Relaxed point defects in Sc4RhSn4 (C2/m)

Each is one defect in a periodic cell, named by the atoms that it adds and removes. Nearby atoms may have rearranged, and its site needn't be the most stable one. Unless it was free, the lattice is the bulk crystal's, which may come from another functional.

One Sn vacancy (Rh10Sc40Sn39), relaxed in r2SCAN:
89
Lattice="-4.491 0 17.6941 15.132 0 -17.6984 20.4525 10.7006 -17.7005" pbc="T T T"
Sc 28.938 8.489 -28.235
Sn 26.637 6.638 -27.119
Rh 30.028 9.162 -25.265
Rh 24.889 6.321 -24.956
Sc 27.132 8.488 -24.852
Sc 24.272 8.478 -22.94
Sc 21.693 6.476 -20.856
Sn 24.599 6.402 -20.763
Sc 27.024 8.566 -20.83
Sn 21.496 4.304 -18.766
Sn 21.491 8.604 -18.791
Sc 24.385 8.566 -18.688
Sc 16.546 4.24 -16.706
Sc 21.867 6.461 -16.708
Sc 27.191 8.565 -16.705
Sn 19.439 4.304 -16.623
Sn 19.444 8.605 -16.599
Sn 16.337 6.401 -14.626
Sc 24.552 8.565 -14.563
Sn 16.323 2.131 -14.523
Sc 19.242 6.477 -14.533
Sn 21.644 8.57 -14.525
Sc 13.946 0 -14.425
Sn 19.646 4.309 -12.497
Sn 14.325 6.392 -12.495
Sc 16.663 8.478 -12.45
Sc 16.636 4.339 -12.395
Sc 21.957 6.362 -12.397
Sn 19.756 8.554 -12.252
Sn 14.435 2.147 -12.25
Sc 13.671 4.38 -10.381
Rh 16.047 6.321 -10.434
Sc 18.991 6.321 -10.383
Rh 21.549 9.161 -10.131
Rh 10.136 0 -10.034
Sn 11.594 2.119 -9.487
Sn 16.914 8.582 -9.489
Sn 16.825 4.063 -9.423
Sn 7.581 0 -8.842
Sn 14.3 6.638 -8.27
Sn 14.212 2.118 -8.205
Sn 19.533 8.582 -8.207
Rh 9.576 1.539 -7.564
Sc 11.957 0 -7.374
Sc 12.135 4.38 -7.309
Rh 15.077 4.38 -7.26
Sc 17.456 6.321 -7.312
Sc 9.074 0 -5.496
Sn 11.368 2.147 -5.442
Sn 16.688 8.554 -5.444
Sc 9.168 4.34 -5.297
Sc 14.488 6.36 -5.299
Sn 6.056 0 -5.218
Sc 14.461 2.222 -5.244
Sn 16.799 4.308 -5.198
Sn 11.479 6.392 -5.196
Sn 9.479 2.131 -3.169
Sc 11.881 4.224 -3.159
Sn 14.8 8.569 -3.171
Sn 4.097 0 -3.127
Sc 6.571 2.135 -3.13
Sn 14.787 4.298 -3.067
Sn 6.368 0 -1.07
Sn 11.679 2.096 -1.094
Sn 11.684 6.397 -1.07
Sc 9.251 0 -1.035
Sc 3.932 2.135 -0.988
Sc 9.257 4.24 -0.986
Sc 14.577 6.461 -0.988
Sc 1.42 0 1.041
Sc 6.739 2.135 0.995
Sn 4.302 0 1.079
Sn 9.633 2.096 1.097
Sn 9.628 6.396 1.073
Sn 6.575 0 3.133
Sc 4.099 2.136 3.137
Sn 6.525 4.3 3.07
Sc 9.43 4.224 3.163
Sn 4.616 0 5.224
Sc 6.852 2.223 5.246
Sc 1.598 0 5.502
Sc 3.994 2.211 7.16
Rh 6.236 4.38 7.263
Sc -1.283 0 7.38
Rh 1.096 1.54 7.57
Sn 4.489 4.063 9.426
Rh 0.539 0 10.04
Sc 2.188 2.212 10.542
Sc -3.275 0 14.432
